Relaxed structures: amorphous Ga22Ge5Se73

A learned potential made each cell by melting and quenching, and DFT then relaxed it at 0 K.

A cell of the glass, with its volume free (Ga22Ge5Se73), relaxed in r2SCAN+rVV10:
100
Lattice="14.2467 0 0 0 14.2467 0 0 0 14.2467" pbc="T T T"
Ge 5.013 6.806 0.044
Se 12.59 8.226 0.886
Se 14.109 4.439 0.98
Se 10.154 5.1 0.968
Se 3.346 10.36 1.136
Ga 0.937 10.496 1.134
Ga 4.551 0.663 1.275
Se 6.319 2.352 1.382
Se 2.417 1.466 1.886
Se 7.301 12.207 1.897
Se 9.033 13.742 1.892
Ge 12.05 4.459 2.157
Ga 10.834 7.111 2.196
Se 5.548 7.555 2.211
Se 0.188 12.443 2.313
Se 8.889 8.477 2.429
Se 14.12 8.803 2.666
Se 11.39 2.225 2.821
Ga 3.45 8.465 2.771
Se 1.528 7.081 2.917
Se 13.519 1.351 2.986
Ga 3.827 11.58 3.131
Se 5.509 13.344 3.071
Ga 5.754 3.703 3.385
Se 11.346 11.328 3.534
Ga 2.545 2.734 3.877
Se 3.708 4.777 3.875
Se 7.803 4.798 3.881
Se 10.222 13.323 3.893
Se 12.024 5.95 3.972
Se 1.845 12.735 3.968
Ge 9.639 9.76 4.219
Se 0.152 3.115 4.369
Se 4.062 9.817 4.785
Se 7.82 11.054 5.148
Se 5.822 2.042 5.366
Se 6.88 6.013 5.702
Se 3.473 1.369 5.803
Se 10.587 8.31 5.814
Ga 2.17 11.036 5.843
Se 0.479 0.159 6.424
Se 0.221 9.793 6.516
Se 2.956 7.027 6.683
Ga 13.729 2.253 6.824
Se 11.418 2.71 6.75
Ga 6.207 4.027 6.78
Se 10.602 0.528 7.01
Se 7.583 10.108 7.278
Se 0.816 4.117 7.417
Se 3.465 12.207 7.412
Ge 9.867 9.53 7.686
Ga 2.666 2.714 7.779
Ga 1.493 8.225 8.062
Se 11.067 11.547 8.06
Ga 1.726 13.563 8.271
Se 8.097 3.577 8.367
Ga 13.275 10.761 8.434
Se 4.596 3.899 8.518
Ga 4.034 6.322 8.654
Se 7.592 1.243 8.815
Se 13.787 7.078 8.88
Se 6.163 7.398 8.926
Se 9.76 0.52 9.207
Se 9.721 7.911 9.346
Se 2.578 1.107 9.675
Se 2.606 9.633 9.747
Se 0.222 12.427 9.867
Se 13.026 0.094 9.964
Se 5.685 13.366 9.985
Se 13.386 9.008 10.179
Se 10.741 4.54 10.486
Ga 7.23 4.067 10.654
Se 2.897 5.86 10.698
Ga 0.494 1.419 11.015
Se 6.915 6.451 10.953
Ga 11.044 9.005 10.963
Se 5.51 11.289 11.052
Se 7.693 10.49 11.169
Se 0.251 3.736 11.252
Ge 2.764 8.043 11.492
Se 11.127 11.376 11.489
Se 5.478 2.681 11.699
Se 9.231 3.468 11.893
Se 12.07 5.875 11.926
Ga 6.094 0.283 12.078
Ga 8.818 12.091 12.525
Se 8.378 0.129 12.741
Se 4.81 8.578 12.673
Se 10.698 7.576 12.892
Se 0.983 7.983 13.1
Se 0.395 10.274 13.077
Se 1.023 0.268 13.156
Ga 13.166 3.78 13.186
Se 11.643 1.887 13.473
Se 4.337 13.737 13.497
Ga 5.494 3.827 13.847
Se 7.066 5.673 13.789
Se 10.589 11.19 13.844
Se 13.188 0.302 14.202
Se 3.456 5.033 14.227

A cell of the glass, with its volume free (Ga22Ge5Se73), relaxed in r2SCAN+rVV10:
100
Lattice="14.1648 0 0 0 14.1648 0 0 0 14.1648" pbc="T T T"
Se 7.295 7.864 0.016
Se 9.744 2.321 0.337
Se 5.306 10.678 0.431
Ga 7.005 12.466 0.384
Ga 5.729 3.324 0.495
Se 13.737 10.138 0.491
Ga 3.079 11.51 0.709
Se 4.432 1.345 0.778
Ga 7.813 5.734 0.751
Se 1.881 7.153 0.995
Ga 12.947 4.059 1.156
Se 10.157 6.02 1.253
Se 0.882 1.126 1.531
Se 4.296 6.13 1.642
Se 12.081 13.234 1.758
Se 2.767 2.444 2.165
Se 10.575 3.652 2.197
Ga 13.945 11.744 2.28
Se 8.135 13.143 2.304
Se 6.334 4.759 2.433
Se 2.151 12.318 2.749
Se 13.227 7.712 2.991
Se 0.066 4.23 3.183
Se 11.3 8.989 3.375
Ge 9.867 7.154 3.458
Ga 13.807 1.854 3.638
Se 11.473 1.316 3.853
Se 7.772 8.133 3.86
Se 2.279 8.437 3.977
Se 5.338 10.431 3.985
Ga 6.77 12.331 4.049
Se 4.381 7.168 4.22
Se 12.968 11.658 4.436
Se 6.429 1.982 4.498
Ga 12.926 5.892 4.53
Ga 3.075 10.77 4.49
Se 10.599 5.497 4.956
Se 5.338 14.161 5.16
Se 0.944 1.067 5.478
Se 4.007 5.246 5.635
Ga 0.227 12.88 5.839
Se 11.399 2.437 5.961
Se 8.258 11.954 5.954
Ga 1.361 7.775 6.168
Se 8.175 8.084 6.275
Se 0.291 5.621 6.387
Se 2.331 11.837 6.543
Ga 6.247 2.775 6.78
Se 13.573 9.156 6.785
Ge 6.856 13.443 7.013
Ga 13.25 1.433 7.133
Se 6.065 8.416 7.16
Se 3.94 2.633 7.303
Se 7.397 4.8 7.45
Ga 5.274 6.164 7.553
Se 8.059 1.249 7.68
Se 12.842 13.228 7.704
Se 2.828 8.28 7.926
Ga 13.223 7.056 8.037
Ga 1.322 10.086 8.075
Se 10.951 6.377 8.284
Se 10.364 10.013 8.586
Se 13.761 3.114 8.692
Se 2.186 0.132 8.877
Se 5.573 13.095 8.965
Ga 3.88 3.5 9.542
Se 4.218 5.805 9.645
Se 8.961 11.534 9.639
Ga 0.299 13.007 9.602
Ga 6.985 0.676 9.819
Se 9.832 3.265 9.866
Ge 7.665 4.34 9.85
Ge 0.901 1.713 10.073
Se 14.086 6.68 10.216
Se 0.816 10.8 10.226
Se 10.383 13.317 10.264
Se 11.896 9.644 10.356
Ge 11.756 6.287 10.505
Se 6.033 2.743 10.714
Se 5.332 10.322 10.744
Se 7.822 6.352 11.002
Se 13.593 0.304 11.291
Se 2.38 2.995 11.355
Se 8.563 0.004 11.541
Se 11.059 4.258 11.603
Se 4.195 8.513 11.744
Se 10.825 8.125 11.778
Ga 5.925 6.956 12.41
Ga 4.735 11.9 12.444
Se 8.412 11.124 12.89
Se 2.477 12.599 12.898
Se 6.028 13.975 12.942
Se 10.66 11.223 13.316
Se 4.527 5.1 13.409
Se 7.946 3.569 13.534
Se 1.191 5.648 13.495
Se 11.567 13.386 13.631
Se 13.019 5.903 13.802
Se 1.718 9.454 14.018
Se 13.698 2.193 14.057

A cell of the glass, with its volume free (Ga22Ge5Se73), relaxed in r2SCAN+rVV10:
100
Lattice="14.0761 0 0 0 14.0761 0 0 0 14.0761" pbc="T T T"
Se 10.641 1.349 0.126
Se 12.474 11.677 0.111
Ga 5.418 5.218 0.269
Se 4.315 3.204 0.78
Se 8.503 0.715 0.907
Se 3.925 13.19 0.974
Ga 7.818 8.012 1.099
Ga 0.335 6.444 1.216
Se 6.517 9.995 1.196
Ga 10.348 10.864 1.158
Ga 13.55 2.544 1.44
Se 2.805 11.093 1.415
Se 10.231 8.442 1.692
Se 13.696 8.617 1.829
Se 12.55 4.862 1.892
Se 7.11 5.83 2.049
Se 11.853 0.95 2.126
Ga 2.87 3.801 2.523
Se 1.465 1.794 2.565
Se 8.122 2.3 2.6
Se 1.83 5.88 2.906
Se 1.169 12.009 2.911
Se 9.92 12.023 3.165
Se 6.298 13.368 3.337
Ge 6.071 9.673 3.496
Se 4.32 8.1 3.816
Ga 5.533 6.067 4.037
Se 11.892 11.17 4.135
Se 1.123 10.167 4.298
Se 5.049 11.657 4.346
Se 9.322 1.518 4.441
Se 4.436 3.872 4.443
Se 8.222 9.219 4.366
Se 10.138 6.25 4.81
Se 12.128 7.483 4.781
Se 13.097 0.184 4.931
Ga 0.981 1.54 4.996
Ga 7.661 14.008 5.172
Se 3.097 0.334 5.296
Se 0.571 3.674 5.833
Se 11.48 9.54 5.76
Se 6.73 5.86 6.183
Ga 2.826 4.253 6.32
Ga 7.525 8.164 6.33
Se 2.303 10.541 6.373
Se 10.382 4.689 6.518
Se 6.589 1.626 6.777
Se 8.186 12.34 6.829
Se 2.708 6.557 6.931
Ga 12.268 0.231 7.194
Ge 4.241 1.045 7.2
Se 5.54 9.288 7.258
Ga 4.913 6.924 7.521
Se 13.62 6.263 7.601
Se 0.621 9.5 7.579
Se 10.362 1.641 7.708
Se 11.542 12.088 7.897
Se 1.278 13.185 7.947
Ge 7.016 13.795 8.238
Se 3.46 2.941 8.292
Se 8.894 8.275 8.314
Ga 10.128 6.068 8.491
Ge 13.722 11.511 8.496
Se 0.012 0.954 8.624
Se 12.04 7.538 8.696
Se 4.744 13.281 8.681
Se 0.703 5.112 9.316
Ga 6.708 8.777 9.344
Se 5.738 6.597 9.833
Se 3.38 10.211 9.846
Ge 9.994 1.111 9.963
Se 8.727 4.724 9.983
Se 12.755 4.121 10.117
Se 7.827 0.249 10.397
Se 2.13 8.416 10.774
Se 13.786 11.323 10.836
Se 6.75 10.519 10.884
Se 10.841 9.901 10.958
Se 5.124 3.348 11.128
Se 11.737 0.016 11.188
Se 10.046 3.198 11.2
Ga 2.032 11.613 11.261
Se 3.117 4.483 11.491
Ga 3.922 6.804 11.495
Se 2.558 13.852 11.757
Ga 8.645 9.785 12.024
Se 12.518 8.198 12.151
Ga 11.026 12.015 12.209
Ga 13.14 4.378 12.458
Se 6.773 4.069 12.575
Se 8.457 7.46 12.79
Se 4.539 13.183 12.841
Se 0.429 6.361 12.871
Se 2.063 9.879 13.137
Se 14.056 2.376 13.228
Se 8.901 11.746 13.477
Se 4.588 7.332 13.685
Ga 10.75 7.358 13.674
Ga 13.744 9.647 13.808
Se 11.15 4.918 14.013

A cell of the glass, with its volume free (Ga22Ge5Se73), relaxed in r2SCAN+rVV10:
100
Lattice="14.1529 0 0 0 14.1529 0 0 0 14.1529" pbc="T T T"
Ge 3.445 0.333 0.294
Se 7.471 1.644 0.34
Ga 11.394 5.915 0.445
Se 1.166 13.947 0.413
Se 7.525 9.273 0.541
Se 11.574 0.513 0.602
Ga 5.434 2.767 0.757
Se 5.327 5.134 1.007
Ga 8.752 11.358 1.17
Se 14.058 10.618 1.281
Ga 6.364 13.976 1.321
Se 11.096 8.108 1.453
Se 11.762 3.844 1.71
Se 1.585 2.976 1.917
Se 0.264 6.667 2.087
Ga 8.829 7.884 2.216
Se 10.848 11.481 2.173
Se 4.448 1.019 2.37
Se 1.835 11.299 2.426
Ga 13.963 4.307 2.656
Se 7.201 12.331 2.907
Se 8.269 5.754 3.034
Se 5.261 10.86 2.999
Ga 12.488 7.608 3.387
Se 2.616 9.308 3.446
Se 9.028 0.698 3.831
Ga 10.737 13.157 3.902
Se 8.675 9.224 4.283
Se 13.05 13.672 4.336
Se 12.936 9.642 4.448
Se 10.134 2.595 4.621
Se 11.619 5.692 4.734
Ga 7.713 7.051 4.961
Se 5.391 7.585 5.043
Se 2.396 2.369 5.125
Se 13.628 4.356 5.11
Ge 5.261 9.923 5.288
Se 6.318 3.077 5.502
Ga 10.747 9.758 5.492
Se 2.869 10.065 5.658
Se 2.213 0.143 5.825
Se 4.382 13.442 5.967
Se 10.17 12.037 6.091
Ga 12.49 12.683 6.397
Ga 4.182 3.36 6.475
Se 3.33 5.565 6.727
Se 6.621 11.075 6.858
Se 10.021 2.487 6.973
Ga 7.935 3.648 7.145
Se 8.423 6.123 7.094
Ga 10.834 6.48 7.051
Ga 1.163 4.985 7.306
Se 13.702 10.682 7.285
Se 10.874 8.754 7.629
Ga 5.04 14.025 8.196
Se 12.423 0.017 8.294
Se 0.63 2.847 8.286
Se 14.015 6.672 8.391
Se 2.416 8.699 8.525
Se 12.155 5.163 8.564
Se 4.436 2.254 8.696
Se 7.342 14.139 8.8
Se 4.708 8.26 8.889
Se 0.828 11.657 8.947
Se 0.485 13.959 8.875
Ga 5.532 10.519 8.966
Se 7.369 3.721 9.584
Se 2.351 2.609 9.821
Se 4.04 12.373 9.775
Se 9.598 4.074 10.212
Se 10.905 11.021 10.457
Ge 2.013 8.225 10.829
Se 7.169 10.923 10.783
Se 6.834 0.688 11.008
Se 10.631 0.898 11.008
Se 1.482 5.895 11.004
Se 7.277 7.207 11.008
Se 11.325 7.383 11.076
Ga 9.314 6.181 11.532
Ga 5.758 12.814 11.51
Se 0.143 9.445 11.618
Se 12.42 12.142 11.796
Se 4.003 8.996 11.875
Se 10.508 9.356 12.14
Se 13.98 2.832 12.241
Ga 7.935 9.087 12.239
Se 9.938 2.774 12.376
Se 1.428 12.749 12.568
Ge 10.799 13.566 12.845
Se 4.808 5.469 12.928
Se 3.779 2.222 13.021
Se 2.403 5.706 13.232
Se 8.729 12.47 13.202
Ge 1.213 10.507 13.451
Ga 12.189 2.584 13.747
Ga 1.595 3.36 13.728
Se 9.25 5.351 13.757
Se 4.907 12.637 13.873
Se 13.664 6.56 13.975
Se 3.183 9.372 14.07

A cell of the glass, with its volume free (Ga22Ge5Se73), relaxed in r2SCAN+rVV10:
100
Lattice="14.1624 0 0 0 14.1624 0 0 0 14.1624" pbc="T T T"
Se 1.965 13.069 0.141
Se 13.984 6.97 0.303
Ga 4.373 12.686 0.27
Se 4.897 8.725 0.512
Se 10.917 1.583 0.594
Se 13.872 3.003 0.618
Ga 1.455 10.777 0.62
Se 5.246 0.759 0.708
Ga 9.484 3.449 0.682
Ga 12.44 8.679 0.714
Ga 12.771 5.102 1.059
Se 11.921 12.57 1.605
Se 2.032 1.672 2.111
Se 8.458 6.587 2.118
Ge 3.865 5.849 2.195
Ge 10.54 0.13 2.387
Se 5.526 4.154 2.415
Se 4.793 11.544 2.383
Se 8.236 13.867 2.483
Se 4.406 8.107 2.696
Se 4.223 1.114 2.76
Se 7.941 9.871 2.766
Se 9.456 4.586 2.904
Se 1.344 10.405 2.98
Se 12.115 8.977 3.163
Se 11.788 5.1 3.299
Se 2.898 12.114 3.593
Ga 12.117 11.418 3.653
Se 0.912 0.383 3.818
Se 2.341 4.911 3.784
Se 0.412 6.273 3.825
Se 13.233 2.033 3.874
Ga 8.293 11.935 3.86
Ga 9.779 9.21 4.068
Se 7.353 2.112 4.231
Se 11.306 0.949 4.531
Se 6.178 4.169 4.679
Se 13.965 11.94 5.132
Se 10.251 11.408 5.226
Se 6.488 12.561 5.451
Se 9.493 7.329 5.561
Se 2.529 8.521 5.924
Ga 0.48 7.094 6.079
Ga 6.773 0.817 6.2
Se 5.929 8.993 6.506
Se 10.467 4.273 6.695
Se 12.717 3.649 6.909
Se 4.738 1.605 7.137
Se 12.816 8.088 7.107
Ge 8.107 8.3 7.128
Se 12.977 12.856 7.119
Se 1.258 1.516 7.434
Se 2.487 6.401 7.415
Ge 6.642 11.097 7.378
Se 8.691 0.555 7.684
Se 7.153 4.344 7.67
Se 2.131 10.073 7.683
Se 0.885 13.418 7.993
Ga 9.144 2.913 8.113
Se 8.786 10.329 8.213
Ga 5.514 2.908 8.94
Se 7.602 6.497 8.92
Se 5.412 12.308 8.912
Se 13.288 4.454 9.053
Ga 13.095 6.871 9.076
Ga 2.441 8.23 9.208
Se 2.095 4.404 9.603
Ga 7.285 13.703 9.571
Ge 1.304 2.038 9.753
Se 4.353 4.428 10.335
Se 11.843 10.56 10.312
Se 9.84 3.268 10.419
Se 4.463 8.427 10.402
Ga 9.312 5.604 10.509
Se 6.298 1.382 10.747
Se 13.251 1.804 10.69
Se 0.604 7.624 10.744
Se 1.667 11.267 10.679
Se 11.377 6.759 10.837
Se 2.918 0.735 10.869
Se 8.845 12.539 10.878
Se 8.057 8.634 10.954
Ga 13.896 9.865 11.275
Ga 10.481 8.948 11.367
Ga 3.693 10.245 11.717
Ga 1.407 13.407 11.918
Ga 8.29 2.001 11.962
Se 13.3 14.039 12.059
Se 7.794 6.543 12.243
Se 9.492 0.013 12.538
Se 5.342 11.761 12.489
Se 1.125 3.498 12.998
Se 7.452 3.492 13.637
Se 10.921 4.963 13.615
Se 13.501 10.535 13.65
Se 2.721 8.992 13.689
Se 10.241 9.033 13.845
Se 3.317 3.434 13.855
Se 3.858 5.716 13.984
Ga 9.438 6.781 14.102

A cell of the glass, with its volume free (Ga22Ge5Se73), relaxed in r2SCAN+rVV10:
100
Lattice="14.0856 0 0 0 14.0856 0 0 0 14.0856" pbc="T T T"
Se 12.749 8.374 0.208
Se 8.392 0.319 0.463
Se 8.284 5.184 0.454
Se 1.772 2.01 0.64
Se 11.704 6.301 0.606
Se 5.989 10.859 0.732
Ga 12.669 1.901 0.775
Ga 4.819 6.75 0.78
Se 10.266 10.945 0.779
Ga 4.299 12.433 0.803
Ga 10.548 13.348 0.999
Ga 2.305 9.33 1.328
Se 6.251 5.027 1.655
Ga 2.573 4.056 1.794
Se 11.201 3.444 1.873
Se 2.14 11.713 1.916
Se 0.052 8.466 2.059
Se 8.081 1.796 2.287
Se 0.315 1.08 2.393
Se 4.674 0.026 2.62
Ga 12.629 5.324 2.588
Se 3.742 7.877 2.556
Se 9.081 7.406 3.008
Se 0.86 4.982 3.221
Se 11.361 13.912 3.234
Se 4.24 3.495 3.437
Ga 10.275 1.919 3.577
Ga 6.803 0.372 3.728
Ga 3.458 12.374 3.831
Se 7.259 8.632 3.854
Ga 0.591 2.798 4.221
Se 7.974 12.384 4.385
Se 11.499 10.147 4.5
Se 12.306 6.217 4.817
Ga 10.521 7.989 4.829
Se 4.61 10.554 4.752
Se 0.209 12.159 4.991
Se 2.839 2.513 5.086
Se 9.419 3.257 5.309
Se 2.021 13.564 5.427
Se 12.97 2.23 5.706
Se 6.393 1.58 5.757
Ga 11.54 4.155 5.946
Se 6.534 5.41 5.898
Se 9.593 13.41 5.927
Ge 7.324 7.65 6.029
Ga 6.077 11.925 5.965
Se 3.764 6.792 6.387
Se 1.849 8.232 6.426
Ga 11.184 11.301 6.51
Se 4.985 14.022 6.642
Se 9.48 7.619 6.961
Se 13.184 12.619 7.039
Se 2.598 10.137 7.511
Se 5.899 8.826 7.602
Se 0.893 4.614 7.822
Se 7.058 10.853 7.853
Se 8.398 13.783 7.928
Ga 6.801 4.718 8.183
Se 11.281 4.895 8.243
Se 4.642 3.53 8.255
Ga 3.098 5.434 8.27
Se 13.125 8.26 8.473
Se 10.256 10.478 8.528
Ge 13.313 5.942 8.82
Se 8.272 2.923 8.958
Se 11.957 1.901 9.322
Se 2.954 13.353 9.351
Ga 9.893 12.665 9.499
Se 7.377 6.506 9.672
Se 12.107 13.655 9.69
Se 1.995 9.867 9.81
Se 1.199 12.019 10.194
Ga 4.674 2.418 10.414
Se 6.162 0.564 10.471
Se 3.264 6.532 10.51
Se 9.255 4.15 10.718
Ga 12.399 8.724 10.705
Se 5.433 10.833 10.867
Se 2.346 2.534 11.133
Ge 4.567 12.999 11.111
Se 13.512 5.485 11.228
Ga 5.653 6.281 11.214
Se 10.962 2.506 11.387
Se 8.96 9.167 11.577
Se 12.405 10.948 11.584
Se 10.586 7.473 11.681
Se 8.869 12.769 11.679
Ge 3.126 4.558 11.997
Se 0.167 7.539 12.04
Se 5.448 4.025 12.197
Ge 10.164 10.984 12.512
Ga 4.837 9.905 12.978
Se 8.582 3.392 13.087
Se 6.089 7.75 13.084
Se 2.48 9.516 13.071
Se 3.433 13.653 13.052
Se 12.142 0.106 13.5
Se 0.11 3.309 13.627
Se 2.623 5.717 14.069
